Relaxed point defects in InCsO2 (R-3m)

Each is one defect in a periodic cell, named by the atoms that it adds and removes. Nearby atoms may have rearranged, and its site needn't be the most stable one. Unless it was free, the lattice is the bulk crystal's, which may come from another functional.

One O vacancy (Cs12In12O23, charge +2), loosely relaxed in r2SCAN:
47
Lattice="-6.8431 1.9754 -6.7014 -1.7108 -6.9141 -6.7014 -8.5539 0.9877 6.7014" pbc="T T T"
Cs -8.568 -2.963 -10.149
O -5.147 -4.914 -7.786
O -10.286 -2.012 -7.782
O -6.827 -2.005 -7.787
In -13.729 -3.937 -6.695
In -11.986 -0.993 -6.68
In -8.553 -0.997 -6.743
In -10.434 -3.858 -6.595
In -6.661 -3.847 -6.607
O -6.948 -5.862 -5.778
O -8.55 -3.084 -5.778
O -3.447 -5.919 -5.632
O -15.435 -2.983 -5.606
O -5.053 -2.916 -5.568
O -10.263 0.003 -5.632
O -6.852 -0.023 -5.633
O -12.036 -2.932 -5.549
Cs -8.56 0.988 -3.476
Cs -5.132 0.977 -3.45
Cs -8.547 -4.934 -3.356
Cs -11.978 -4.942 -3.313
Cs -5.134 -4.946 -3.314
Cs -13.685 -1.977 -3.308
Cs -10.257 -1.967 -3.306
Cs -6.848 -1.976 -3.314
Cs -3.425 -1.977 -3.33
Cs -11.962 0.991 -3.308
O -10.266 -3.953 -1.096
O -6.843 -3.951 -1.073
O -11.951 -0.973 -1.082
O -8.518 -0.983 -1.079
O -5.175 -0.988 -1.082
O -1.724 -0.996 -1.102
O -13.688 1.974 -1.096
O -10.241 2.003 -1.077
In -8.564 -3.005 0.006
In -11.929 -2.949 -0.002
In -13.651 0.033 -0.002
In -10.25 0.009 -0.013
In -3.43 0.006 -0.041
In -0.019 -0.01 -0.026
In -6.85 -0.191 0.103
O -8.447 1.051 0.945
O -10.228 -1.966 1.095
O -11.949 1.017 1.093
O -6.847 -2.04 1.151
Cs -8.558 -0.986 3.391

One O vacancy (Cs12In12O23, charge +1, atomic moments summing to 0.5 μB), loosely relaxed in r2SCAN:
47
Lattice="-6.8431 1.9754 -6.7014 -1.7108 -6.9141 -6.7014 -8.5539 0.9877 6.7014" pbc="T T T"
Cs -8.562 -2.962 -10.118
O -5.128 -4.927 -7.795
O -10.273 -1.983 -7.795
O -6.83 -1.981 -7.797
In -13.71 -3.944 -6.699
In -10.351 -3.904 -6.657
In -6.744 -3.892 -6.658
In -11.977 -0.989 -6.693
In -8.551 -0.99 -6.727
O -6.887 -5.898 -5.689
O -8.55 -3.008 -5.686
O -3.43 -5.923 -5.619
O -15.414 -2.971 -5.605
O -11.993 -2.951 -5.591
O -5.102 -2.943 -5.593
O -10.261 0.004 -5.618
O -6.845 -0.005 -5.62
Cs -8.55 -4.934 -3.36
Cs -8.559 0.984 -3.444
Cs -5.137 0.985 -3.419
Cs -11.979 -4.94 -3.326
Cs -5.132 -4.943 -3.317
Cs -13.686 -1.976 -3.333
Cs -10.26 -1.97 -3.32
Cs -6.847 -1.974 -3.316
Cs -3.427 -1.98 -3.339
Cs -11.967 0.987 -3.322
O -10.264 -3.954 -1.097
O -6.844 -3.952 -1.081
O -11.966 -0.983 -1.082
O -8.547 -0.995 -1.085
O -5.144 -0.993 -1.095
O -1.715 -0.99 -1.099
O -13.688 1.976 -1.097
O -10.266 1.983 -1.086
In -11.95 -2.957 -0.001
In -8.56 -2.987 0.002
In -6.848 -0.101 0.043
In -13.668 0.02 -0.001
In -10.26 0.003 -0.004
In -3.424 0.005 -0.026
O -8.511 1.011 1.029
O -10.247 -1.978 1.1
O -6.842 -1.997 1.112
O -11.969 1.006 1.099
Cs -8.56 -0.99 3.377
In -8.561 0.984 6.682

One In vacancy (Cs12In11O24, charge -3), relaxed in r2SCAN:
47
Lattice="-6.8431 1.9754 -6.7014 -1.7108 -6.9141 -6.7014 -8.5539 0.9877 6.7014" pbc="T T T"
Cs -8.548 -2.976 -10.273
O -5.182 -4.943 -7.863
O -6.868 -2.023 -7.863
O -8.56 -4.946 -7.843
O -10.279 -2.015 -7.803
In -13.702 -3.955 -6.669
In -10.249 -3.97 -6.701
In -6.853 -3.961 -6.72
In -11.972 -0.989 -6.703
In -8.538 -0.973 -6.736
O -5.149 -2.973 -5.656
O -6.882 -5.918 -5.622
O -11.931 -2.965 -5.601
O -8.563 -3.005 -5.619
O -10.284 -0.015 -5.609
O -3.708 -5.769 -5.509
O -15.107 -2.798 -5.465
O -6.85 -0.329 -5.508
Cs -8.507 1.013 -3.586
Cs -5.138 0.994 -3.572
Cs -10.24 -1.952 -3.408
Cs -3.461 -2.004 -3.422
Cs -11.943 0.996 -3.412
Cs -5.158 -4.947 -3.297
Cs -6.86 -1.998 -3.299
Cs -13.635 -1.948 -3.279
Cs -11.963 -4.959 -3.138
Cs -8.595 -4.97 -3.109
O -10.249 -3.623 -1.196
O -1.992 -1.155 -1.238
O -13.391 1.817 -1.196
O -6.816 -3.939 -1.096
O -5.168 -0.989 -1.103
O -8.535 -0.948 -1.084
O -10.217 1.966 -1.083
O -11.95 -0.978 -1.048
In -11.956 -2.99 -0.002
In -8.561 -2.98 0.034
In -13.699 0.026 -0.002
In -10.245 0.009 0.015
In -6.849 0.017 -0.002
In -3.397 0.001 -0.036
O -6.821 -1.938 1.1
O -8.538 0.993 1.137
O -10.232 -1.929 1.157
O -11.916 0.989 1.157
Cs -8.561 -0.969 3.568

One In vacancy (Cs12In11O24, charge -2, atomic moments summing to 0.8 μB), relaxed in r2SCAN:
47
Lattice="-6.8431 1.9754 -6.7014 -1.7108 -6.9141 -6.7014 -8.5539 0.9877 6.7014" pbc="T T T"
Cs -8.546 -2.989 -10.24
O -8.559 -4.945 -7.833
O -5.173 -4.941 -7.85
O -10.278 -2.01 -7.801
O -6.863 -2.017 -7.85
In -13.673 -3.963 -6.681
In -10.25 -3.971 -6.701
In -6.855 -3.961 -6.715
In -11.971 -0.988 -6.703
In -8.546 -1.002 -6.728
O -6.88 -5.917 -5.615
O -11.937 -2.962 -5.604
O -8.562 -3.003 -5.613
O -5.147 -2.971 -5.645
O -10.275 -0.011 -5.609
O -3.7 -5.773 -5.515
O -15.117 -2.803 -5.501
O -6.847 -0.323 -5.515
Cs -8.51 1.013 -3.542
Cs -5.146 1.004 -3.535
Cs -3.463 -2.007 -3.424
Cs -10.244 -1.948 -3.416
Cs -11.939 0.986 -3.418
Cs -5.161 -4.938 -3.288
Cs -13.644 -1.953 -3.279
Cs -6.855 -2.008 -3.289
Cs -8.585 -4.959 -3.154
Cs -11.961 -4.946 -3.17
O -10.252 -3.628 -1.189
O -1.981 -1.149 -1.209
O -13.399 1.82 -1.191
O -6.823 -3.942 -1.094
O -11.953 -0.982 -1.061
O -5.162 -0.99 -1.101
O -8.537 -0.948 -1.093
O -10.218 1.963 -1.09
In -11.966 -2.974 0
In -8.553 -2.947 0.023
In -13.688 0.009 -0.006
In -10.245 0.008 0.011
In -6.85 0.018 -0.002
In -3.424 0.009 -0.026
O -10.237 -1.937 1.146
O -6.821 -1.943 1.099
O -11.927 0.987 1.146
O -8.541 0.991 1.131
Cs -8.551 -0.977 3.535

One interstitial O atom (Cs12In12O25, charge -2), loosely relaxed in r2SCAN:
49
Lattice="-6.8431 1.9754 -6.7014 -1.7108 -6.9141 -6.7014 -8.5539 0.9877 6.7014" pbc="T T T"
Cs -8.551 -2.921 -10.123
O -8.46 -4.883 -7.883
O -5.138 -4.95 -7.778
O -10.255 -1.994 -7.761
O -6.853 -1.978 -7.775
In -13.707 -3.936 -6.738
In -10.237 -3.928 -6.716
In -6.836 -3.947 -6.717
In -11.977 -0.988 -6.683
In -8.559 -0.976 -6.68
In -5.159 -0.98 -6.729
O -3.429 -5.957 -5.599
O -6.794 -5.925 -5.595
O -15.394 -2.958 -5.621
O -5.17 -2.983 -5.616
O -11.979 -2.921 -5.625
O -8.532 -2.921 -5.595
O -10.28 -0.007 -5.566
O -6.873 0.011 -5.597
Cs -8.571 -4.946 -3.427
Cs -5.139 -4.949 -3.375
Cs -13.691 -1.975 -3.392
Cs -6.873 -1.973 -3.371
Cs -5.103 0.981 -3.418
Cs -11.963 -4.793 -3.293
Cs -10.255 -1.945 -3.269
Cs -11.948 0.976 -3.267
Cs -8.514 1.007 -3.251
Cs -3.561 -2.058 -3.248
O -10.235 -4.035 -1.171
O -13.736 2.041 -1.164
O -6.832 -3.945 -1.133
O -11.999 -1.002 -1.072
O -8.548 -0.98 -1.052
O -5.144 -0.971 -1.06
O -10.255 1.977 -1.053
O -1.743 -1.011 -1.036
In -11.984 -2.994 -0.033
In -8.552 -2.99 -0.04
In -6.809 0.014 -0.012
In -3.414 -0.012 0.018
In -10.275 -0.007 0.275
O -10.274 -2.256 0.959
O -12.22 1.122 0.971
O -8.297 1.138 0.983
O -6.812 -1.997 1.076
O -10.282 -0.021 2.291
Cs -8.415 -1.049 3.42
In -8.557 0.985 6.67

One interstitial O atom (Cs12In12O25, charge -1, atomic moments summing to 0.9 μB), loosely relaxed in r2SCAN:
49
Lattice="-6.8431 1.9754 -6.7014 -1.7108 -6.9141 -6.7014 -8.5539 0.9877 6.7014" pbc="T T T"
Cs -8.521 -2.973 -10.026
O -5.163 -4.951 -7.805
O -8.537 -4.911 -7.83
O -10.285 -1.945 -7.79
O -6.862 -2.006 -7.731
In -1.739 -6.889 -6.679
In -6.875 -3.955 -6.673
In -3.487 -4.031 -6.733
In -13.733 -3.903 -6.689
In -10.244 -3.867 -6.704
In -8.584 -0.964 -6.67
In -5.185 -0.982 -6.663
O -3.483 -6.003 -5.6
O -6.809 -5.913 -5.598
O -15.418 -2.952 -5.579
O -5.168 -2.975 -5.604
O -12 -2.917 -5.626
O -8.54 -2.878 -5.583
O -10.306 -0.006 -5.592
O -6.877 0.022 -5.59
Cs -11.909 -4.979 -3.458
Cs -3.343 -1.991 -3.484
Cs -5.082 -4.922 -3.362
Cs -13.651 -2.025 -3.385
Cs -11.932 1.002 -3.44
Cs -8.5 -4.939 -3.274
Cs -10.241 -2.005 -3.339
Cs -6.812 -1.965 -3.306
Cs -8.527 0.984 -3.333
Cs -5.094 0.962 -3.315
O -10.293 -4.004 -1.148
O -6.883 -3.906 -1.061
O -12.043 -0.993 -1.114
O -5.182 -0.967 -1.067
O -1.743 -1.005 -1.069
O -13.697 2.027 -1.061
O -10.276 2.009 -1.083
O -8.63 -0.945 -1.046
In -10.42 0.053 -0.125
In -5.177 -2.931 -0.002
In -3.45 -0.018 -0.014
In -8.633 -2.931 0.063
In -6.894 0.051 0.063
O -12.124 1.062 1.045
O -10.426 -2.367 1.12
O -6.871 -1.946 1.103
O -8.218 1.336 1.181
O -9.682 -0.245 1.71
Cs -8.394 -1.076 3.691

One interstitial Cs atom (Cs13In12O24, charge +1), loosely relaxed in r2SCAN:
49
Lattice="-6.8431 1.9754 -6.7014 -1.7108 -6.9141 -6.7014 -8.5539 0.9877 6.7014" pbc="T T T"
Cs -8.583 -2.906 -10.104
O -5.13 -5.156 -7.941
O -8.568 -4.948 -7.852
O -7.027 -1.866 -7.939
O -10.31 -2.096 -7.566
In -6.963 -4.02 -6.822
In -13.668 -3.911 -6.814
In -10.281 -3.989 -6.69
In -16.988 -3.881 -6.684
In -12.055 -1.031 -6.507
In -8.427 -1.046 -6.456
O -5.313 -3.065 -6.094
O -15.383 -2.953 -5.655
O -6.867 -5.872 -5.559
O -3.426 -5.706 -5.564
O -12.049 -3.004 -5.555
O -8.52 -3.011 -5.558
O -6.658 -0.108 -5.564
O -10.246 0.014 -5.583
Cs -3.564 -2.062 -4.813
Cs -11.993 -4.995 -3.501
Cs -8.552 -4.937 -3.401
Cs -13.744 -2.007 -3.375
Cs -10.254 -1.986 -3.402
Cs -5.097 0.936 -3.405
Cs -11.982 1.002 -3.401
Cs -8.498 1.019 -3.431
Cs -5.117 -4.878 -3.303
Cs -6.786 -1.989 -3.305
Cs -3.278 -1.888 -1.992
O -8.477 -0.947 -1.251
O -10.24 -4.004 -1.243
O -11.993 -1.002 -1.219
O -13.719 2.021 -1.243
O -10.189 2.019 -1.248
O -6.818 -3.938 -1.105
O -5.264 -0.97 -0.867
O -1.531 -0.885 -0.707
In -11.99 -3.102 -0.347
In -10.182 0.045 -0.298
In -13.812 0.057 -0.342
In -8.508 -2.968 -0.112
In -6.885 0.006 0.01
In -3.409 0.14 0.245
O -10.128 -1.991 0.764
O -11.927 1.11 0.762
O -8.577 0.975 1.002
O -6.917 -2.014 1.149
Cs -8.609 -0.979 3.203

One interstitial Cs atom (Cs13In12O24, charge +2, atomic moments summing to 0.9 μB), loosely relaxed in r2SCAN:
49
Lattice="-6.8431 1.9754 -6.7014 -1.7108 -6.9141 -6.7014 -8.5539 0.9877 6.7014" pbc="T T T"
Cs -8.578 -2.919 -10.065
O -5.152 -5.148 -7.918
O -6.991 -1.891 -7.916
O -8.585 -4.944 -7.841
O -10.294 -2.047 -7.6
In -6.977 -4.007 -6.819
In -13.663 -3.94 -6.802
In -10.285 -3.961 -6.7
In -16.973 -3.894 -6.686
In -12.042 -1.04 -6.509
In -8.448 -1.039 -6.501
O -5.314 -3.078 -6.048
O -15.364 -2.956 -5.665
O -6.89 -5.878 -5.567
O -3.402 -5.716 -5.588
O -12.037 -3.005 -5.572
O -8.535 -2.998 -5.577
O -6.693 -0.083 -5.588
O -10.249 0.043 -5.608
Cs -3.486 -2.187 -4.811
Cs -11.992 -4.981 -3.533
Cs -8.553 -4.936 -3.403
Cs -13.736 -2.004 -3.385
Cs -10.249 -1.976 -3.414
Cs -5.103 0.944 -3.442
Cs -11.983 0.994 -3.388
Cs -8.506 1.013 -3.418
Cs -5.115 -4.895 -3.268
Cs -6.79 -1.982 -3.34
Cs -3.359 -1.764 -1.994
O -10.217 -3.999 -1.236
O -11.989 -1.03 -1.196
O -8.489 -0.958 -1.237
O -13.703 2.011 -1.225
O -10.201 2.021 -1.23
O -6.796 -3.945 -1.103
O -5.311 -0.956 -0.847
O -1.527 -0.872 -0.756
In -11.987 -3.117 -0.381
In -13.79 0.052 -0.301
In -10.196 0.054 -0.297
In -8.47 -2.986 -0.126
In -6.927 0.026 0.024
In -3.411 0.155 0.276
O -10.087 -2.005 0.744
O -11.942 1.06 0.797
O -8.601 0.983 1.002
O -6.906 -2.004 1.135
Cs -8.608 -0.981 3.238

One interstitial In atom (Cs12In13O24, charge +3), loosely relaxed in r2SCAN:
49
Lattice="-6.8431 1.9754 -6.7014 -1.7108 -6.9141 -6.7014 -8.5539 0.9877 6.7014" pbc="T T T"
Cs -8.565 -2.974 -10.042
O -8.58 -4.955 -7.783
O -5.209 -4.996 -7.823
O -6.929 -2.015 -7.823
O -10.272 -1.991 -7.658
In -6.916 -3.992 -6.727
In -17.085 -3.938 -6.668
In -13.679 -3.891 -6.74
In -10.237 -3.917 -6.674
In -12.022 -1.015 -6.584
In -8.577 -1.009 -6.564
O -6.829 -5.888 -5.575
O -3.417 -5.896 -5.622
O -15.39 -2.959 -5.642
O -12.002 -3.003 -5.588
O -8.517 -2.97 -5.575
O -5.164 -2.968 -5.61
O -6.824 -0.006 -5.62
O -10.285 -0.01 -5.544
Cs -11.959 -4.969 -3.453
Cs -8.54 -4.933 -3.363
Cs -13.707 -1.986 -3.402
Cs -10.259 -1.984 -3.378
Cs -11.981 0.999 -3.373
Cs -8.522 1.009 -3.421
Cs -5.111 -4.922 -3.339
Cs -6.818 -1.961 -3.337
Cs -5.152 0.986 -3.341
Cs -3.401 -1.958 -2.56
O -10.21 -3.97 -1.131
O -6.812 -3.936 -1.088
O -8.494 -1.034 -1.139
O -13.676 2.026 -1.127
O -10.275 2.041 -1.136
O -11.975 -0.996 -0.952
O -5.147 -0.988 -0.955
O -1.679 -0.97 -0.95
In -11.994 -3.273 -0.294
In -13.966 0.135 -0.281
In -9.986 0.154 -0.292
In -8.494 -2.989 -0.039
In -6.798 0.008 0.029
In -3.45 -0.008 0.139
O -8.54 0.997 1.039
O -10.225 -1.98 1.113
O -6.89 -1.974 1.114
O -11.979 1.018 1.114
In -11.972 -0.991 1.242
Cs -8.567 -0.96 3.257

One interstitial In atom (Cs12In13O24, charge +1), loosely relaxed in r2SCAN:
49
Lattice="-6.8431 1.9754 -6.7014 -1.7108 -6.9141 -6.7014 -8.5539 0.9877 6.7014" pbc="T T T"
Cs -8.581 -2.915 -10.091
O -5.158 -5.085 -7.876
O -6.984 -1.924 -7.875
O -8.544 -4.935 -7.801
O -10.29 -2.076 -7.535
In -6.902 -3.983 -6.769
In -13.678 -3.926 -6.774
In -10.252 -3.97 -6.66
In -17.051 -3.917 -6.669
In -12.054 -1.031 -6.508
In -8.503 -1.026 -6.502
O -5.197 -2.993 -5.932
O -3.412 -5.82 -5.585
O -15.396 -2.962 -5.647
O -6.751 -0.039 -5.585
O -6.841 -5.86 -5.543
O -12.045 -3.021 -5.542
O -8.498 -2.991 -5.542
O -10.268 0.002 -5.541
In -3.467 -2.005 -5.084
Cs -11.992 -5.02 -3.462
Cs -8.543 -4.933 -3.36
Cs -5.09 -4.859 -3.358
Cs -13.728 -1.999 -3.363
Cs -10.255 -1.991 -3.368
Cs -6.753 -1.98 -3.36
Cs -5.102 0.936 -3.391
Cs -11.984 1.006 -3.366
Cs -8.502 1.017 -3.386
Cs -3.374 -1.949 -2.205
O -10.238 -3.997 -1.187
O -8.476 -0.974 -1.191
O -13.712 2.018 -1.184
O -10.215 2.034 -1.188
O -6.819 -3.938 -1.077
O -11.992 -1 -1.127
O -5.233 -0.962 -0.835
O -1.593 -0.919 -0.819
In -11.989 -3.149 -0.287
In -13.855 0.08 -0.282
In -10.126 0.078 -0.278
In -8.527 -2.969 -0.076
In -6.853 0.02 0.04
In -3.431 0.067 0.199
O -10.223 -1.955 0.836
O -11.936 1.01 0.839
O -8.557 0.987 1.025
O -6.93 -2.002 1.159
Cs -8.627 -0.968 3.241

One interstitial In atom (Cs12In13O24, charge +2, atomic moments summing to 0.8 μB), loosely relaxed in r2SCAN:
49
Lattice="-6.8431 1.9754 -6.7014 -1.7108 -6.9141 -6.7014 -8.5539 0.9877 6.7014" pbc="T T T"
Cs -8.554 -2.934 -10.084
O -5.192 -5.045 -7.854
O -6.968 -1.972 -7.856
O -8.563 -4.944 -7.799
O -10.282 -2.026 -7.611
In -13.676 -3.911 -6.75
In -6.92 -3.991 -6.749
In -17.072 -3.932 -6.67
In -10.243 -3.936 -6.669
In -12.034 -1.021 -6.552
In -8.552 -1.018 -6.539
O -5.228 -2.994 -5.774
O -6.839 -5.886 -5.559
O -3.418 -5.867 -5.604
O -15.393 -2.961 -5.645
O -12.016 -3.004 -5.566
O -8.523 -2.978 -5.558
O -6.8 -0.02 -5.6
O -10.279 -0.006 -5.544
In -3.447 -2.005 -5.316
Cs -11.986 -4.973 -3.46
Cs -8.531 -4.927 -3.357
Cs -5.11 -4.89 -3.356
Cs -13.718 -1.992 -3.381
Cs -10.259 -1.985 -3.358
Cs -6.791 -1.975 -3.355
Cs -11.981 0.998 -3.353
Cs -8.517 1.012 -3.4
Cs -5.111 0.975 -3.379
Cs -3.38 -1.945 -2.415
O -10.228 -3.985 -1.153
O -8.479 -0.998 -1.165
O -10.24 2.036 -1.157
O -6.816 -3.94 -1.082
O -13.694 2.015 -1.148
O -11.991 -1.009 -0.957
O -5.184 -0.977 -0.908
O -1.642 -0.947 -0.892
In -12.004 -3.233 -0.29
In -13.936 0.103 -0.276
In -10.037 0.123 -0.261
In -8.506 -2.977 -0.052
In -6.818 0.013 0.034
In -3.447 0.02 0.164
O -10.178 -1.947 0.977
O -11.931 1.03 0.985
O -8.533 1 1.039
O -6.896 -1.986 1.136
Cs -8.582 -0.978 3.251

O in place of one Cs atom (Cs11In12O25, charge +1, atomic moments summing to 1.7 μB), loosely relaxed in r2SCAN:
48
Lattice="-6.8431 1.9754 -6.7014 -1.7108 -6.9141 -6.7014 -8.5539 0.9877 6.7014" pbc="T T T"
Cs -8.604 -2.962 -10.086
O -10.265 -1.924 -7.862
O -5.149 -4.968 -7.807
O -6.858 -1.993 -7.809
O -8.614 -4.984 -7.723
In -10.249 -3.788 -6.806
In -13.687 -3.954 -6.677
In -6.84 -3.954 -6.711
In -3.447 -3.993 -6.68
In -17.057 -3.931 -6.708
In -11.958 -0.986 -6.689
In -5.172 -1.002 -6.687
In -8.53 -0.943 -6.719
O -6.799 -5.957 -5.689
O -8.56 -2.922 -5.691
O -3.42 -5.936 -5.604
O -15.376 -2.955 -5.577
O -11.921 -2.974 -5.615
O -5.153 -2.982 -5.62
O -10.261 -0.003 -5.637
O -6.842 -0.005 -5.606
O -8.946 -5.193 -4.292
Cs -5.307 -4.964 -3.356
Cs -10.241 -2.11 -3.355
Cs -6.956 -2.139 -3.366
Cs -13.676 -1.978 -3.364
Cs -3.45 -2.023 -3.387
Cs -5.161 0.95 -3.386
Cs -8.597 0.956 -3.369
Cs -12.064 1.06 -3.356
Cs -11.898 -4.951 -3.251
O -5.078 -1.029 -1.164
O -12.044 -1.042 -1.128
O -1.684 -0.984 -1.09
O -10.264 -3.926 -1.023
O -6.817 -3.948 -1.012
O -13.653 1.95 -1.027
O -8.556 -0.876 -0.945
O -10.153 1.899 -0.938
In -10.429 -0.105 -0.09
In -6.687 -0.082 -0.114
In -8.548 -2.976 0.02
In -3.36 -0.021 -0.015
O -10.271 -1.942 1.101
O -6.817 -1.931 1.086
O -11.946 0.955 1.103
O -8.01 1.283 1.469
Cs -8.531 -0.937 3.452

O in place of one Cs atom (Cs11In12O25, charge -1), loosely relaxed in r2SCAN:
48
Lattice="-6.8431 1.9754 -6.7014 -1.7108 -6.9141 -6.7014 -8.5539 0.9877 6.7014" pbc="T T T"
Cs -8.575 -2.983 -10.057
O -8.542 -4.941 -7.791
O -5.1 -4.919 -7.803
O -10.254 -1.954 -7.831
O -6.801 -1.979 -7.8
In -3.412 -3.965 -6.692
In -13.659 -3.941 -6.69
In -10.197 -3.874 -6.699
In -6.823 -3.95 -6.686
In -11.947 -0.981 -6.7
In -8.521 -0.961 -6.716
In -5.131 -0.991 -6.691
O -6.742 -5.937 -5.693
O -8.508 -2.886 -5.69
O -3.397 -5.932 -5.592
O -11.927 -2.958 -5.619
O -5.11 -2.961 -5.59
O -15.356 -2.949 -5.575
O -10.254 -0.002 -5.622
O -6.828 0.01 -5.592
O -9.382 -5.451 -4.193
Cs -10.189 -2.18 -3.373
Cs -3.448 -1.991 -3.353
Cs -8.632 0.938 -3.354
Cs -5.137 0.965 -3.355
Cs -12.141 1.144 -3.38
Cs -11.92 -4.961 -3.331
Cs -5.28 -4.957 -3.344
Cs -6.941 -2.113 -3.346
Cs -13.637 -1.963 -3.342
O -11.984 -1.005 -1.104
O -5.105 -1.005 -1.129
O -1.684 -0.983 -1.076
O -10.248 -3.924 -1.014
O -6.808 -3.945 -1.044
O -8.54 -0.912 -1
O -10.18 1.935 -1
O -13.646 1.96 -1.007
In -10.212 -5.904 -0.014
In -8.526 -2.963 0.005
In -10.334 -0.049 -0.041
In -6.738 0.008 0.004
In -3.374 0.002 -0.018
O -6.812 -1.951 1.077
O -10.257 -1.946 1.099
O -11.94 0.967 1.099
O -8.349 1.096 1.188
Cs -8.535 -0.953 3.379

O in place of one Cs atom (Cs11In12O25, charge -3), loosely relaxed in r2SCAN:
48
Lattice="-6.8431 1.9754 -6.7014 -1.7108 -6.9141 -6.7014 -8.5539 0.9877 6.7014" pbc="T T T"
Cs -8.595 -2.941 -10.063
O -5.068 -4.898 -7.863
O -8.553 -4.928 -7.83
O -10.282 -1.974 -7.835
O -6.813 -1.991 -7.792
In -6.854 -3.957 -6.704
In -3.415 -3.959 -6.692
In -13.705 -3.938 -6.728
In -10.271 -3.94 -6.717
In -8.544 -0.986 -6.729
In -5.135 -1.004 -6.642
O -6.716 -5.938 -5.823
O -8.559 -2.912 -5.707
O -10.251 -0.004 -5.663
O -3.414 -5.944 -5.615
O -5.132 -2.962 -5.599
O -15.39 -2.942 -5.563
O -11.961 -2.95 -5.61
O -6.896 -0.014 -5.548
O -8.467 -5.698 -3.525
Cs -11.591 -4.941 -3.4
Cs -5.536 -4.934 -3.399
Cs -13.633 -1.967 -3.355
Cs -10.204 -2.035 -3.374
Cs -3.4 -1.987 -3.365
Cs -12.098 1.111 -3.357
Cs -6.947 -2.065 -3.307
Cs -8.642 1.042 -3.349
Cs -5.077 0.965 -3.338
O -11.985 -1.001 -1.064
O -8.559 -1.001 -1.12
O -5.14 -1.013 -1.143
O -1.692 -0.989 -1.104
O -10.315 2.027 -1.125
O -10.279 -3.921 -1.001
O -6.824 -3.913 -0.998
O -13.697 1.888 -0.881
In -3.385 -0.004 -0.077
In -10.228 -5.915 -0.016
In -8.553 -2.952 -0.016
In -5.131 -2.944 -0.01
In -10.293 0.003 -0.046
In -6.846 0.061 0.121
O -8.656 0.991 0.907
O -10.269 -1.96 1.098
O -6.847 -1.954 1.075
O -11.938 0.979 1.144
Cs -8.435 -0.86 3.355

O in place of one Cs atom (Cs11In12O25, charge -2, atomic moments summing to 0.8 μB), loosely relaxed in r2SCAN:
48
Lattice="-6.8431 1.9754 -6.7014 -1.7108 -6.9141 -6.7014 -8.5539 0.9877 6.7014" pbc="T T T"
Cs -8.571 -2.941 -10.063
O -8.556 -4.945 -7.861
O -5.098 -4.926 -7.844
O -10.285 -1.976 -7.836
O -6.814 -1.972 -7.832
In -13.691 -3.952 -6.707
In -10.257 -3.96 -6.721
In -6.859 -3.965 -6.729
In -3.427 -3.958 -6.687
In -17.091 -3.945 -6.701
In -11.964 -0.986 -6.691
In -8.548 -0.989 -6.738
In -5.136 -1.004 -6.675
O -6.799 -5.945 -5.758
O -8.549 -2.93 -5.736
O -3.445 -5.949 -5.592
O -15.393 -2.964 -5.567
O -11.941 -2.979 -5.604
O -5.137 -2.973 -5.618
O -10.263 -0.003 -5.637
O -6.875 -0.021 -5.584
O -8.509 -5.067 -3.365
Cs -5.352 -4.96 -3.358
Cs -11.749 -4.946 -3.379
Cs -10.181 -2.119 -3.361
Cs -13.634 -1.957 -3.362
Cs -3.424 -1.989 -3.361
Cs -8.605 0.947 -3.362
Cs -5.115 0.949 -3.361
Cs -12.057 1.137 -3.362
Cs -6.962 -2.171 -3.349
O -11.975 -0.994 -1.09
O -8.558 -1.03 -1.12
O -5.134 -1.024 -1.14
O -1.704 -0.993 -1.104
O -10.297 1.984 -1.116
O -10.298 -3.94 -0.985
O -6.813 -3.941 -0.975
O -13.693 1.925 -0.967
In -8.553 -2.975 -0.003
In -10.274 -0.012 -0.032
In -6.841 0.005 -0.015
In -3.41 -0.004 -0.049
O -8.582 0.968 0.948
O -10.261 -1.956 1.112
O -6.839 -1.942 1.093
O -11.948 0.971 1.118
Cs -8.44 -0.803 3.334

O in place of one In atom (Cs12In11O25, charge +1, atomic moments summing to 1.7 μB), loosely relaxed in r2SCAN:
48
Lattice="-6.8431 1.9754 -6.7014 -1.7108 -6.9141 -6.7014 -8.5539 0.9877 6.7014" pbc="T T T"
Cs -8.547 -2.968 -10.129
O -8.491 -4.908 -7.76
O -10.32 -2.068 -7.842
O -5.026 -4.983 -7.669
O -6.83 -1.877 -7.678
In -8.709 -1.048 -6.799
In -13.632 -3.992 -6.741
In -10.251 -3.965 -6.65
In -6.821 -3.942 -6.666
O -7.348 1.667 -6.11
O -5.068 -2.923 -5.691
O -10.349 -0.051 -5.683
O -6.794 -5.932 -5.62
O -11.995 -2.977 -5.602
O -8.535 -2.924 -5.618
O -15.142 -2.813 -5.554
O -7.235 0.357 -5.553
O -3.283 -6.488 -5.549
Cs -10.259 -1.955 -3.481
Cs -11.961 0.982 -3.483
Cs -5.146 -4.962 -3.367
Cs -6.869 -1.982 -3.372
Cs -3.46 -2.003 -3.45
Cs -5.132 0.998 -3.421
Cs -13.663 -1.962 -3.289
Cs -11.962 -4.961 -3.215
Cs -8.593 -4.969 -3.113
Cs -8.589 0.965 -3.021
O -10.248 -3.67 -1.153
O -2.012 -1.167 -1.236
O -11.889 -0.934 -1.17
O -13.43 1.847 -1.152
O -6.829 -3.945 -1.139
O -5.234 -0.998 -1.14
O -8.534 -0.943 -1.042
O -10.213 1.966 -1.043
In -11.888 -2.829 -0.135
In -3.546 -0.112 -0.099
In -13.538 0.014 -0.132
In -5.199 -3.005 -0.027
In -8.562 -2.896 -0.041
In -10.221 0.028 0.056
In -6.845 0.016 0.053
O -10.283 -1.958 1.135
O -6.865 -1.985 1.098
O -11.973 0.967 1.137
O -8.522 1.007 1.145
Cs -8.56 -0.966 3.49
